Relaxed structures: KNaZnSe2

Films of KNaZnSe2 with (001) faces were cut to different thicknesses. Each has the bulk's composition, and bare surfaces. Indices refer to the conventional cell of the ordered crystal (C2/c). The in-plane lattice was held at the bulk's, and all atoms relaxed.

KNaZnSe2 (C2/c), relaxed in PBEsol:
{"group": "C2/c", "cell": {"a": 8.751, "b": 11.648, "c": 6.737, "beta": 126.83}, "sites": [["K", "4e", 0, 0.1164, 0.75], ["Na", "4e", 0, 0.2374, 0.25], ["Se", "8f", 0.1918, 0.3941, 0.65], ["Zn", "4e", 0, 0.4949, 0.75]]}

KNaZnSe2 (C2/c), relaxed in r2SCAN:
{"group": "C2/c", "cell": {"a": 8.8, "b": 11.645, "c": 6.764, "beta": 126.64}, "sites": [["K", "4e", 0, 0.1204, 0.75], ["Na", "4e", 0, 0.2359, 0.25], ["Se", "8f", 0.1903, 0.3923, 0.6494], ["Zn", "4e", 0, 0.4952, 0.75]]}

KNaZnSe2 (C2/c), relaxed in r2SCAN+D3(BJ):
{"group": "C2/c", "cell": {"a": 8.817, "b": 11.369, "c": 6.743, "beta": 126.95}, "sites": [["K", "4e", 0, 0.1253, 0.75], ["Na", "4e", 0, 0.2332, 0.25], ["Se", "8f", 0.1907, 0.3909, 0.6525], ["Zn", "4e", 0, 0.4954, 0.75]]}

The (001) surface of KNaZnSe2 (C2/c), 5.4 Å film, relaxed in HSE06:
10
Lattice="7.3814 -0.036 0 -2.0977 7.0771 0 0 0 16.7748" pbc="T T F"
Se 0.904 3.466 6.571
K 1.839 0.102 6.794
Na 5.721 2.549 7.026
Se 3.558 6.779 7.51
Zn 2.677 4.529 7.572
Zn 5.046 5.762 9.203
Se 4.164 3.512 9.265
Na 4.098 0.664 9.749
K 0.6 3.148 9.98
Se -0.563 6.86 10.204

The (001) surface of KNaZnSe2 (C2/c), 5.4 Å film, relaxed in PBEsol:
10
Lattice="7.2833 0.0058 0 -2.0302 6.9946 0 0 0 16.7748" pbc="T T F"
Se 0.896 3.448 6.601
K 1.842 0.076 6.823
Na 5.598 2.598 7.023
Se 3.575 6.719 7.461
Zn 2.649 4.507 7.608
Zn 5.029 5.724 9.167
Se 4.103 3.512 9.314
Na 4.11 0.639 9.752
K 0.583 3.155 9.952
Se -0.502 6.777 10.174

The (001) surface of KNaZnSe2 (C2/c), 5.4 Å film, relaxed in r2SCAN:
10
Lattice="7.2976 0.0245 0 -2.0162 7.0136 0 0 0 16.7748" pbc="T T F"
Se 0.907 3.479 6.602
K 1.876 0.041 6.779
Na 5.64 2.589 7.011
Se 3.572 6.752 7.463
Zn 2.673 4.52 7.609
Zn 5.046 5.766 9.166
Se 4.146 3.534 9.312
Na 4.095 0.683 9.764
K 0.561 3.207 9.996
Se -0.486 6.783 10.173

The (001) surface of KNaZnSe2 (C2/c), 5.4 Å film, relaxed in r2SCAN+D3(BJ):
10
Lattice="7.1925 0.1149 0 -1.9001 6.938 0 0 0 16.7748" pbc="T T F"
Se 0.927 3.464 6.62
K 1.866 0.051 6.753
Na 5.561 2.651 7.02
Se 3.602 6.733 7.404
Zn 2.678 4.517 7.637
Zn 5.057 5.791 9.138
Se 4.133 3.575 9.371
Na 4.075 0.719 9.755
K 0.576 3.204 10.022
Se -0.385 6.729 10.155

The (001) surface of KNaZnSe2 (C2/c), 8.1 Å film, relaxed in HSE06:
15
Lattice="7.3814 -0.036 0 -2.0977 7.0771 0 0 0 19.4708" pbc="T T F"
Se 0.998 3.592 6.463
Na 5.854 2.476 6.908
K -0.366 6.823 6.853
Zn 2.848 4.525 7.479
Se 3.666 6.783 7.578
Se 4.327 3.466 9.155
Na 4.135 0.707 9.735
K 0.574 3.379 9.735
Zn 4.603 5.858 9.735
Se -0.559 6.828 10.316
Se 3.453 6.5 11.892
Zn 0.109 0.875 11.992
K 4.386 3.283 12.617
Na 0.819 5.638 12.563
Se 0.488 2.912 13.007

The (001) surface of KNaZnSe2 (C2/c), 8.1 Å film, relaxed in PBEsol:
15
Lattice="7.2833 0.0058 0 -2.0302 6.9946 0 0 0 19.4708" pbc="T T F"
Se 1.043 3.467 6.493
Na 5.743 2.507 6.903
K -0.312 6.788 6.9
Zn 2.825 4.474 7.524
Se 3.638 6.718 7.576
Se 4.3 3.461 9.2
Na 4.082 0.725 9.735
K 0.559 3.368 9.735
Zn 4.557 5.839 9.735
Se -0.515 6.745 10.271
Zn 0.13 0.883 11.947
Se 3.456 6.476 11.894
K 4.316 3.254 12.571
Na 0.804 5.626 12.567
Se 0.599 2.875 12.978

The (001) surface of KNaZnSe2 (C2/c), 8.1 Å film, relaxed in r2SCAN:
15
Lattice="7.2976 0.0245 0 -2.0162 7.0136 0 0 0 19.4708" pbc="T T F"
Se 1.07 3.463 6.48
Na 5.773 2.522 6.89
K -0.266 6.826 6.854
Zn 2.846 4.494 7.508
Se 3.62 6.758 7.566
Se 4.324 3.49 9.204
Na 4.065 0.757 9.735
K 0.571 3.38 9.735
Zn 4.569 5.88 9.735
Se -0.502 6.759 10.267
Se 3.461 6.546 11.904
Zn 0.137 0.883 11.963
K 4.326 3.244 12.616
Na 0.832 5.638 12.581
Se 0.63 2.877 12.991

The (001) surface of KNaZnSe2 (C2/c), 8.1 Å film, relaxed in r2SCAN+D3(BJ):
15
Lattice="7.1925 0.1149 0 -1.9001 6.938 0 0 0 19.4708" pbc="T T F"
Se 1.116 3.403 6.488
K -0.144 6.776 6.836
Na 5.702 2.583 6.897
Zn 2.855 4.484 7.526
Se 3.614 6.749 7.551
Se 4.315 3.52 9.25
Na 3.987 0.824 9.735
K 0.598 3.367 9.735
Zn 4.56 5.906 9.735
Se -0.41 6.694 10.221
Zn 0.156 0.888 11.945
Se 3.486 6.579 11.92
K 4.311 3.241 12.635
Na 0.877 5.624 12.574
Se 0.708 2.86 12.983

The (001) surface of KNaZnSe2 (C2/c), 10.8 Å film, relaxed in HSE06:
20
Lattice="7.3814 -0.036 0 -2.0977 7.0771 0 0 0 22.1669" pbc="T T F"
Se 0.712 3.742 6.516
K -0.608 6.837 6.849
Na 5.515 2.714 6.946
Zn 2.503 4.768 7.556
Se 3.469 6.981 7.598
Se 3.961 3.653 9.196
Na 3.923 0.875 9.748
K 0.456 2.913 9.718
Zn 4.422 6.047 9.747
Se -0.623 6.667 10.272
Se 3.403 6.909 11.895
Zn 0.455 0.452 12.42
K 4.421 3.586 12.449
Na 0.954 5.624 12.419
Se 0.916 2.846 12.971
Zn 2.374 1.731 14.611
Se -0.69 6.595 14.569
Na -0.638 3.785 15.221
K 3.387 6.739 15.318
Se 4.165 2.757 15.651

The (001) surface of KNaZnSe2 (C2/c), 10.8 Å film, relaxed in PBEsol:
20
Lattice="7.2833 0.0058 0 -2.0302 6.9946 0 0 0 22.1669" pbc="T T F"
Se 0.641 3.708 6.579
K -0.629 6.798 6.912
Na 5.293 2.809 6.989
Se 3.374 6.971 7.647
Zn 2.361 4.789 7.656
Se 3.796 3.689 9.286
K 0.33 2.839 9.726
Na 3.776 0.937 9.813
Zn 4.318 6.054 9.781
Se -0.596 6.466 10.251
Se 3.415 6.99 11.916
Zn 0.531 0.408 12.386
K 4.519 3.622 12.441
Na 1.072 5.524 12.354
Se 1.052 2.772 12.881
Zn 2.488 1.672 14.51
Se -0.555 6.485 14.52
Na -0.444 3.653 15.178
K 3.448 6.658 15.254
Se 4.208 2.754 15.588

The (001) surface of KNaZnSe2 (C2/c), 10.8 Å film, relaxed in r2SCAN:
20
Lattice="7.2976 0.0245 0 -2.0162 7.0136 0 0 0 22.1669" pbc="T T F"
Se 0.686 3.697 6.555
Na 5.341 2.804 6.936
K -0.568 6.866 6.868
Zn 2.41 4.786 7.628
Se 3.382 6.995 7.626
Se 3.861 3.696 9.265
K 0.294 2.876 9.721
Na 3.788 0.948 9.805
Zn 4.356 6.077 9.766
Se -0.573 6.503 10.251
Se 3.432 7.007 11.916
Zn 0.518 0.42 12.401
K 4.581 3.62 12.446
Na 1.087 5.548 12.361
Se 1.014 2.8 12.902
Zn 2.464 1.71 14.539
Se -0.524 6.515 14.541
Na -0.466 3.692 15.231
K 3.427 6.644 15.299
Se 4.189 2.799 15.612

The (001) surface of KNaZnSe2 (C2/c), 10.8 Å film, relaxed in r2SCAN+D3(BJ):
20
Lattice="7.1925 0.1149 0 -1.9001 6.938 0 0 0 22.1669" pbc="T T F"
Se 0.664 3.664 6.591
K -0.524 6.888 6.87
Na 5.176 2.914 6.964
Se 5.215 0.085 7.66
Zn 2.325 4.817 7.703
Se 3.765 3.755 9.351
K 0.191 2.841 9.72
Zn 4.314 6.124 9.791
Na 3.639 1.044 9.882
Se -0.485 6.352 10.218
Se 5.37 0.158 11.948
Na 1.246 5.466 12.285
Zn 0.571 0.386 12.376
K 4.694 3.669 12.447
Se 1.12 2.755 12.815
Zn 2.56 1.693 14.464
Se -0.33 6.424 14.507
Na -0.291 3.596 15.203
K 3.509 6.56 15.297
Se 4.221 2.846 15.576
